Relaxed crystal structures

In2SnO5 (Pnma), relaxed in r2SCAN:
{"group": "Pnma", "cell": {"a": 7.239, "b": 3.675, "c": 15.129}, "sites": [["In", "4c", 0.0914, 0.25, 0.092], ["In", "4c", 0.1479, 0.25, 0.7395], ["Sn", "4c", 0.1214, 0.25, 0.4269], ["O", "4c", 0.3033, 0.25, 0.3273], ["O", "4c", 0.3568, 0.25, 0.5078], ["O", "4c", 0.3862, 0.25, 0.1528], ["O", "4c", 0.4101, 0.25, 0.6838], ["O", "4c", 0.4263, 0.25, 0.9588]]}
